Relaxed surfaces of TlTi6N4O4 (Pmmn)

Miller indices refer to the conventional cell with roughly a = 6.0 Å, b = 23.1 Å, c = 5.2 Å. A slab's termination, or an adsorbate's site, needn't be the most stable one. Unless it was free, the lattice is the bulk crystal's, which may come from another functional.

A (010) slab (32 N, 32 O, 48 Ti and 8 Tl atoms), relaxed in RPBE:
120
Lattice="6.044 0 0 0 10.4654 0 0 0 38.493" pbc="T T F"
Tl 1.511 3.266 7.777
Tl 4.533 7.224 7.765
O 0.027 2.633 9.766
O 2.995 2.633 9.766
O 1.511 5.195 9.758
O 4.533 5.26 9.783
O 3.047 7.837 9.771
O 6.019 7.837 9.771
O 1.511 10.464 9.814
O 4.533 10.452 9.806
Ti 4.533 1.74 10.78
Ti 3.037 4.379 10.842
Ti 6.029 4.379 10.842
Ti 1.511 6.969 10.807
Ti 0.011 9.595 10.792
Ti 3.011 9.595 10.792
Ti 1.511 1.726 10.882
Ti 4.533 6.967 10.945
N 3.035 0.869 12.023
N 6.031 0.869 12.023
N 1.511 3.49 12.039
N 4.533 3.476 12.023
N 0.016 6.099 12.048
N 3.006 6.099 12.048
N 1.511 8.718 12.015
N 4.533 8.734 12.042
Ti 4.533 0.004 13.273
Ti 3.032 2.614 13.288
Ti 6.034 2.614 13.288
Ti 1.511 5.235 13.277
Ti 4.533 5.222 13.288
Ti 0.012 7.842 13.29
Ti 3.01 7.842 13.29
Ti 1.511 10.463 13.277
N 1.511 1.74 14.526
N 4.533 1.742 14.537
N 0 4.36 14.54
N 3.022 4.36 14.54
N 1.511 6.968 14.54
N 4.533 6.981 14.544
N 3.03 9.591 14.531
N 6.036 9.591 14.531
Ti 0.008 0.876 15.73
Ti 3.014 0.876 15.73
Ti 1.511 3.474 15.715
Ti 0.007 6.105 15.746
Ti 3.015 6.105 15.746
Ti 1.511 8.726 15.7
Ti 4.533 3.48 15.752
Ti 4.533 8.726 15.763
O 4.533 0.002 16.785
O 3.027 2.616 16.794
O 6.039 2.616 16.794
O 1.511 5.226 16.787
O 4.533 5.237 16.783
O 3.029 7.849 16.786
O 6.037 7.849 16.786
O 1.511 10.46 16.776
Tl 4.533 1.449 19.22
Tl 1.511 9.074 19.239
Tl 1.511 3.841 19.254
Tl 4.533 6.682 19.273
O 4.533 0.004 21.71
O 3.029 2.617 21.707
O 6.037 2.617 21.707
O 1.511 5.227 21.717
O 4.533 5.234 21.708
O 3.027 7.848 21.699
O 6.039 7.848 21.699
O 1.511 10.459 21.706
Ti 0.007 0.873 22.747
Ti 3.015 0.873 22.747
Ti 4.533 3.493 22.73
Ti 4.533 8.713 22.741
Ti 1.511 3.493 22.793
Ti 0.008 6.109 22.763
Ti 3.014 6.109 22.763
Ti 1.511 8.707 22.777
N 4.533 1.748 23.949
N 1.511 1.735 23.953
N 3.03 4.359 23.962
N 6.036 4.359 23.962
N 1.511 6.972 23.967
N 4.533 6.975 23.956
N 0 9.593 23.953
N 3.022 9.593 23.953
Ti 1.511 0.002 25.216
Ti 0.012 2.61 25.203
Ti 3.01 2.61 25.203
Ti 1.511 5.23 25.216
Ti 4.533 5.237 25.22
Ti 3.032 7.847 25.204
Ti 6.034 7.847 25.204
Ti 4.533 10.454 25.205
N 0.016 0.867 26.445
N 3.006 0.867 26.445
N 1.511 3.486 26.478
N 4.533 3.502 26.451
N 3.035 6.102 26.47
N 6.031 6.102 26.47
N 1.511 8.723 26.453
N 4.533 8.709 26.47
Ti 4.533 1.734 27.547
Ti 1.511 6.958 27.611
Ti 1.511 1.736 27.686
Ti 0.011 4.362 27.701
Ti 3.011 4.362 27.701
Ti 4.533 6.972 27.712
Ti 3.037 9.612 27.651
Ti 6.029 9.612 27.651
O 4.533 0.027 28.71
O 3.047 2.604 28.722
O 6.019 2.604 28.722
O 1.511 5.231 28.679
O 4.533 5.219 28.687
O 0.027 7.866 28.727
O 2.995 7.866 28.727
O 1.511 10.427 28.735
Tl 4.533 1.992 30.728
Tl 1.511 8.498 30.716

A (010) slab with CO added as an adsorbate (1 C, 32 N, 33 O, 48 Ti and 8 Tl atoms), relaxed in RPBE with the first 110 atoms held:
122
Lattice="6.044 0 0 0 10.4654 0 0 0 38.493" pbc="T T F"
Tl 1.511 3.266 6.527
Tl 4.533 7.224 6.515
O 0.027 2.633 8.516
O 2.995 2.633 8.516
O 1.511 5.195 8.508
O 4.533 5.26 8.533
O 3.047 7.837 8.521
O 6.019 7.837 8.521
O 1.511 10.464 8.564
O 4.533 10.452 8.556
Ti 4.533 1.74 9.53
Ti 0.011 9.595 9.542
Ti 3.011 9.595 9.542
Ti 1.511 1.726 9.632
Ti 3.037 4.379 9.592
Ti 6.029 4.379 9.592
Ti 1.511 6.969 9.557
Ti 4.533 6.967 9.695
N 3.035 0.869 10.773
N 6.031 0.869 10.773
N 1.511 3.49 10.789
N 4.533 3.476 10.773
N 0.016 6.099 10.798
N 3.006 6.099 10.798
N 1.511 8.718 10.765
N 4.533 8.734 10.792
Ti 4.533 0.004 12.023
Ti 3.032 2.614 12.038
Ti 6.034 2.614 12.038
Ti 1.511 5.235 12.027
Ti 4.533 5.222 12.038
Ti 0.012 7.842 12.04
Ti 3.01 7.842 12.04
Ti 1.511 10.463 12.027
N 1.511 1.74 13.276
N 4.533 1.742 13.287
N 0 4.36 13.29
N 3.022 4.36 13.29
N 1.511 6.968 13.29
N 4.533 6.981 13.294
N 3.03 9.591 13.281
N 6.036 9.591 13.281
Ti 1.511 8.726 14.45
Ti 0.008 0.876 14.48
Ti 3.014 0.876 14.48
Ti 1.511 3.474 14.465
Ti 4.533 3.48 14.502
Ti 0.007 6.105 14.496
Ti 3.015 6.105 14.496
Ti 4.533 8.726 14.513
O 4.533 0.002 15.535
O 3.027 2.616 15.544
O 6.039 2.616 15.544
O 1.511 5.226 15.537
O 4.533 5.237 15.533
O 3.029 7.849 15.536
O 6.037 7.849 15.536
O 1.511 10.46 15.526
Tl 4.533 1.449 17.97
Tl 1.511 3.841 18.004
Tl 4.533 6.682 18.023
Tl 1.511 9.074 17.989
O 3.027 7.848 20.449
O 6.039 7.848 20.449
O 4.533 0.004 20.46
O 3.029 2.617 20.457
O 6.037 2.617 20.457
O 1.511 5.227 20.467
O 4.533 5.234 20.458
O 1.511 10.459 20.456
Ti 0.007 0.873 21.497
Ti 3.015 0.873 21.497
Ti 1.511 3.493 21.543
Ti 4.533 3.493 21.48
Ti 0.008 6.109 21.513
Ti 3.014 6.109 21.513
Ti 1.511 8.707 21.527
Ti 4.533 8.713 21.491
N 1.511 1.735 22.703
N 4.533 1.748 22.699
N 3.03 4.359 22.712
N 6.036 4.359 22.712
N 1.511 6.972 22.717
N 4.533 6.975 22.706
N 0 9.593 22.703
N 3.022 9.593 22.703
Ti 1.511 0.002 23.966
Ti 0.012 2.61 23.953
Ti 3.01 2.61 23.953
Ti 1.511 5.23 23.966
Ti 4.533 5.237 23.97
Ti 3.032 7.847 23.954
Ti 6.034 7.847 23.954
Ti 4.533 10.454 23.955
N 0.016 0.867 25.195
N 3.006 0.867 25.195
N 1.511 3.486 25.228
N 4.533 3.502 25.201
N 3.035 6.102 25.22
N 6.031 6.102 25.22
N 1.511 8.723 25.203
N 4.533 8.709 25.22
Ti 4.533 1.734 26.297
Ti 1.511 1.736 26.436
Ti 1.511 6.958 26.361
Ti 3.037 9.612 26.401
Ti 6.029 9.612 26.401
Ti 0.011 4.362 26.451
Ti 3.011 4.362 26.451
Ti 4.533 6.972 26.462
O 4.533 0.001 27.405
O 1.511 5.227 27.438
O 3.052 2.621 27.473
O 6.013 2.621 27.474
O 4.533 5.186 27.497
O 0.029 7.863 27.476
O 2.993 7.863 27.475
O 1.511 10.423 27.48
Tl 4.534 3.211 29.486
Tl 1.507 8.642 29.464
C 1.785 1.308 32.808
O 2.452 1.059 33.701

A (010) slab (32 N, 32 O, 48 Ti and 8 Tl atoms), relaxed in RPBE with the first 110 atoms held:
120
Lattice="6.044 0 0 0 10.4654 0 0 0 38.493" pbc="T T F"
Tl 1.511 3.266 6.527
Tl 4.533 7.224 6.515
O 0.027 2.633 8.516
O 2.995 2.633 8.516
O 1.511 5.195 8.508
O 4.533 5.26 8.533
O 3.047 7.837 8.521
O 6.019 7.837 8.521
O 1.511 10.464 8.564
O 4.533 10.452 8.556
Ti 4.533 1.74 9.53
Ti 0.011 9.595 9.542
Ti 3.011 9.595 9.542
Ti 1.511 1.726 9.632
Ti 3.037 4.379 9.592
Ti 6.029 4.379 9.592
Ti 1.511 6.969 9.557
Ti 4.533 6.967 9.695
N 3.035 0.869 10.773
N 6.031 0.869 10.773
N 1.511 3.49 10.789
N 4.533 3.476 10.773
N 0.016 6.099 10.798
N 3.006 6.099 10.798
N 1.511 8.718 10.765
N 4.533 8.734 10.792
Ti 4.533 0.004 12.023
Ti 3.032 2.614 12.038
Ti 6.034 2.614 12.038
Ti 1.511 5.235 12.027
Ti 4.533 5.222 12.038
Ti 0.012 7.842 12.04
Ti 3.01 7.842 12.04
Ti 1.511 10.463 12.027
N 1.511 1.74 13.276
N 4.533 1.742 13.287
N 0 4.36 13.29
N 3.022 4.36 13.29
N 1.511 6.968 13.29
N 4.533 6.981 13.294
N 3.03 9.591 13.281
N 6.036 9.591 13.281
Ti 1.511 8.726 14.45
Ti 0.008 0.876 14.48
Ti 3.014 0.876 14.48
Ti 1.511 3.474 14.465
Ti 4.533 3.48 14.502
Ti 0.007 6.105 14.496
Ti 3.015 6.105 14.496
Ti 4.533 8.726 14.513
O 4.533 0.002 15.535
O 3.027 2.616 15.544
O 6.039 2.616 15.544
O 1.511 5.226 15.537
O 4.533 5.237 15.533
O 3.029 7.849 15.536
O 6.037 7.849 15.536
O 1.511 10.46 15.526
Tl 4.533 1.449 17.97
Tl 1.511 3.841 18.004
Tl 4.533 6.682 18.023
Tl 1.511 9.074 17.989
O 3.027 7.848 20.449
O 6.039 7.848 20.449
O 4.533 0.004 20.46
O 3.029 2.617 20.457
O 6.037 2.617 20.457
O 1.511 5.227 20.467
O 4.533 5.234 20.458
O 1.511 10.459 20.456
Ti 0.007 0.873 21.497
Ti 3.015 0.873 21.497
Ti 1.511 3.493 21.543
Ti 4.533 3.493 21.48
Ti 0.008 6.109 21.513
Ti 3.014 6.109 21.513
Ti 1.511 8.707 21.527
Ti 4.533 8.713 21.491
N 1.511 1.735 22.703
N 4.533 1.748 22.699
N 3.03 4.359 22.712
N 6.036 4.359 22.712
N 1.511 6.972 22.717
N 4.533 6.975 22.706
N 0 9.593 22.703
N 3.022 9.593 22.703
Ti 1.511 0.002 23.966
Ti 0.012 2.61 23.953
Ti 3.01 2.61 23.953
Ti 1.511 5.23 23.966
Ti 4.533 5.237 23.97
Ti 3.032 7.847 23.954
Ti 6.034 7.847 23.954
Ti 4.533 10.454 23.955
N 0.016 0.867 25.195
N 3.006 0.867 25.195
N 1.511 3.486 25.228
N 4.533 3.502 25.201
N 3.035 6.102 25.22
N 6.031 6.102 25.22
N 1.511 8.723 25.203
N 4.533 8.709 25.22
Ti 4.533 1.734 26.297
Ti 1.511 1.736 26.436
Ti 1.511 6.958 26.361
Ti 3.037 9.612 26.401
Ti 6.029 9.612 26.401
Ti 0.011 4.362 26.451
Ti 3.011 4.362 26.451
Ti 4.533 6.972 26.462
O 4.533 0.001 27.406
O 1.511 5.227 27.44
O 3.053 2.622 27.477
O 6.013 2.622 27.477
O 4.533 5.186 27.5
O 0.029 7.863 27.477
O 2.993 7.863 27.477
O 1.511 10.423 27.483
Tl 4.533 3.224 29.476
Tl 1.512 8.637 29.458
